Relaxed surfaces of MgBe2Se3 (Cc)

Miller indices refer to the conventional cell with roughly a = 6.7 Å, b = 11.7 Å, c = 6.6 Å, beta = 108.4°. A slab's termination, or an adsorbate's site, needn't be the most stable one. Unless it was free, the lattice is the bulk crystal's, which may come from another functional.

A (101) slab (24 Be, 12 Mg and 36 Se atoms), relaxed in r2SCAN with the first 24 atoms held:
72
Lattice="10.6981 0 0 0 11.5885 0 0 0 24.2837" pbc="T T F"
Se 1.217 1.175 11.015
Se 6.566 4.619 11.015
Be 5.261 2.818 11.163
Be 10.61 2.977 11.163
Mg 5.273 6.81 11.203
Be 10.58 6.76 11.191
Se 1.358 8.476 11.152
Se 6.707 8.906 11.152
Be 5.231 10.623 11.191
Mg 10.622 10.573 11.203
Se 6.476 0.931 11.341
Se 1.126 4.863 11.341
Se 9.223 6.969 12.943
Se 3.874 10.413 12.943
Mg 2.58 1.015 13.13
Be 7.887 0.966 13.119
Se 9.363 2.682 13.079
Se 4.014 3.112 13.079
Be 2.538 4.828 13.119
Mg 7.929 4.779 13.13
Be 2.568 8.612 13.091
Be 7.917 8.771 13.091
Se 3.783 6.725 13.269
Se 9.132 10.658 13.269
Se 6.545 1.211 6.955
Se 1.196 4.583 6.955
Se 6.802 8.45 7.294
Se 1.453 8.933 7.294
Se 1.277 0.979 7.39
Se 6.626 4.815 7.39
Mg 0.148 6.788 7.54
Mg 5.497 10.595 7.54
Be 0.252 2.867 7.798
Be 5.601 2.928 7.798
Be 5.669 6.71 7.825
Be 0.32 10.673 7.825
Se 3.888 6.913 9.04
Se 9.237 10.469 9.04
Mg 7.863 1.03 9.13
Mg 2.514 4.764 9.13
Be 2.569 0.956 9.224
Be 7.918 4.838 9.224
Be 7.935 8.623 9.21
Be 2.586 8.76 9.21
Se 4.016 2.708 9.294
Se 9.365 3.086 9.294
Se 9.16 6.737 9.416
Se 3.811 10.646 9.416
Se 6.537 1.153 14.875
Se 1.188 4.641 14.875
Se 6.64 8.513 14.938
Se 1.291 8.869 14.938
Be 5.193 2.933 15.04
Be 10.542 2.862 15.04
Be 5.158 6.792 15.123
Mg 10.541 6.779 15.136
Mg 5.192 10.604 15.136
Be 10.507 10.591 15.123
Se 1.042 0.932 15.234
Se 6.391 4.863 15.234
Be 2.798 0.897 16.525
Be 8.147 4.897 16.525
Be 8.201 8.54 16.455
Be 2.852 8.842 16.455
Mg 8.314 0.966 16.621
Mg 2.965 4.828 16.621
Se 4.047 2.61 16.938
Se 9.397 3.184 16.938
Se 3.987 7.084 17.001
Se 9.336 10.299 17.001
Se 9.045 6.725 17.204
Se 3.696 10.658 17.204

A (010) slab (8 Be, 4 Mg and 12 Se atoms), relaxed in r2SCAN:
24
Lattice="6.564 0 0 -2.0947 6.283 0 0 0 24.0469" pbc="T T F"
Se 0.02 2.565 7.089
Se 2.041 5.399 7.221
Mg 6.359 0.149 7.611
Be 1.933 3.313 7.675
Se 3.412 2.243 8.882
Be -1.007 3.081 8.991
Be 1.208 6.206 9.11
Se -0.9 5.342 9.374
Se -0.055 2.179 10.84
Mg 2.3 3.089 11.026
Se 2.293 5.646 11.049
Be -2.075 6.245 11.097
Be 1.207 6.245 12.949
Mg -0.982 3.089 13.021
Se -0.989 5.646 12.998
Se 3.227 2.179 13.206
Se 2.382 5.342 14.672
Be 4.49 6.206 14.936
Be 2.275 3.081 15.055
Se 0.13 2.243 15.164
Mg 3.077 0.149 16.436
Be 5.215 3.313 16.372
Se -1.241 5.399 16.825
Se 3.302 2.565 16.958

A (33-1) slab (24 Be, 12 Mg and 36 Se atoms), relaxed in r2SCAN with the first 24 atoms held:
72
Lattice="6.6738 0 0 -0.196 18.6844 0 0 0 24.2845" pbc="T T F"
Se 4.293 2.348 11.027
Se 6.424 5.461 10.993
Be 1.827 6.316 11.146
Mg 4.051 9.391 11.15
Se 3.852 11.904 11.131
Be 4.206 0.083 11.15
Be 6.398 3.197 11.15
Se 1.638 8.598 11.162
Mg 6.33 12.506 11.199
Be 1.867 15.659 11.224
Se 6.407 15.022 11.339
Se 1.913 17.944 11.375
Se 3.066 14.839 12.944
Se 5.198 17.953 12.909
Se 2.821 5.711 13.048
Be 0.797 0.123 13.062
Se 0.608 2.405 13.078
Mg 3.021 3.198 13.066
Mg 5.299 6.313 13.116
Be 0.837 9.466 13.141
Be 2.98 12.574 13.066
Be 5.172 15.688 13.066
Se 5.377 8.829 13.255
Se 0.883 11.751 13.292
Se 6.038 5.685 7.117
Se 6.386 14.674 7.098
Se 1.772 17.729 7.103
Se 3.712 2.288 7.282
Se 1.998 8.906 7.339
Se 4.12 11.825 7.468
Mg 5.959 3.289 7.7
Mg 1.661 6.472 7.667
Be 3.673 0.185 7.771
Be 6.081 12.664 7.818
Be 1.503 15.679 7.754
Be 3.911 9.707 7.881
Be 5.258 6.269 9.113
Se 5.347 8.579 9.078
Se 0.816 11.655 9.11
Mg 5.139 15.549 9.14
Be 0.807 9.4 9.155
Be 2.886 12.534 9.207
Se 4.886 18.067 9.207
Mg 0.693 18.656 9.224
Be 3.074 3.143 9.266
Se 2.719 14.784 9.301
Se 0.939 2.495 9.428
Se 3.146 5.451 9.428
Se 2.017 8.648 14.86
Se 4.182 11.735 14.862
Se 6.138 14.869 14.948
Se 1.691 18.223 14.914
Be 1.925 6.395 15.015
Be 4.14 9.444 15.031
Mg 4.359 0.106 15.129
Be 6.467 3.284 15.11
Be 6.287 12.573 15.079
Mg 1.879 15.709 15.087
Se 4.331 2.626 15.199
Se 6.485 5.549 15.226
Be 0.671 0.409 16.445
Be 2.789 3.519 16.401
Be 4.897 6.518 16.394
Mg 0.425 9.682 16.521
Be 5.047 15.948 16.511
Mg 2.816 12.828 16.689
Se 2.985 5.623 16.826
Se 0.915 2.527 16.884
Se 4.908 8.597 16.955
Se 0.456 12.097 17.084
Se 3.171 15.229 17.237
Se 5.45 17.983 17.169

A (22-1) slab (16 Be, 8 Mg and 24 Se atoms), relaxed in r2SCAN with the first 18 atoms held:
48
Lattice="6.6738 0 0 -1.2261 12.6376 0 0 0 25.2539" pbc="T T F"
Be 4.184 1.747 10.455
Se 5.424 10.445 10.94
Be 0.856 11.302 10.933
Be 5.337 8.224 11.405
Se 3.24 7.445 11.753
Be 3.194 5.164 11.95
Se 1.061 4.551 12.16
Se 5.179 1.438 12.427
Mg 0.983 2.043 12.403
Mg 4.152 11.594 12.827
Se 1.739 10.812 12.959
Se -0.149 7.686 13.267
Be 1.928 8.554 13.289
Se 4.394 4.614 13.774
Be -0.175 5.471 13.766
Be 4.307 2.393 14.238
Se 2.21 1.614 14.586
Be 0.938 11.971 14.783
Se 4.635 9.867 7.109
Se 2.975 6.535 7.516
Be 4.61 7.842 7.9
Se 0.987 3.534 8.015
Be 2.791 4.598 8.503
Mg -0.132 9.81 8.568
Se 5.386 0.737 8.76
Be 4.089 11.169 8.936
Be 0.664 1.63 8.995
Se 2.088 10.35 9.373
Se -0.513 7.3 9.451
Mg 2.087 7.775 9.556
Mg -0.199 4.724 9.927
Se 4.042 3.999 10.15
Se 2.105 0.85 10.419
Se 5.461 11.322 14.985
Se 3.005 8.191 15.184
Mg 5.461 8.82 15.384
Se 0.752 4.908 15.709
Mg 3.164 5.718 15.824
Se 5.44 1.854 16.111
Be 3.899 12.345 16.095
Be 0.955 2.603 16.332
Be 1.787 9.287 16.575
Se 2.026 11.446 16.67
Be -0.323 6.17 17.128
Se 0.099 8.3 17.471
Mg 3.943 3.08 17.871
Se 4.493 5.557 17.957
Se 1.651 2.392 18.286
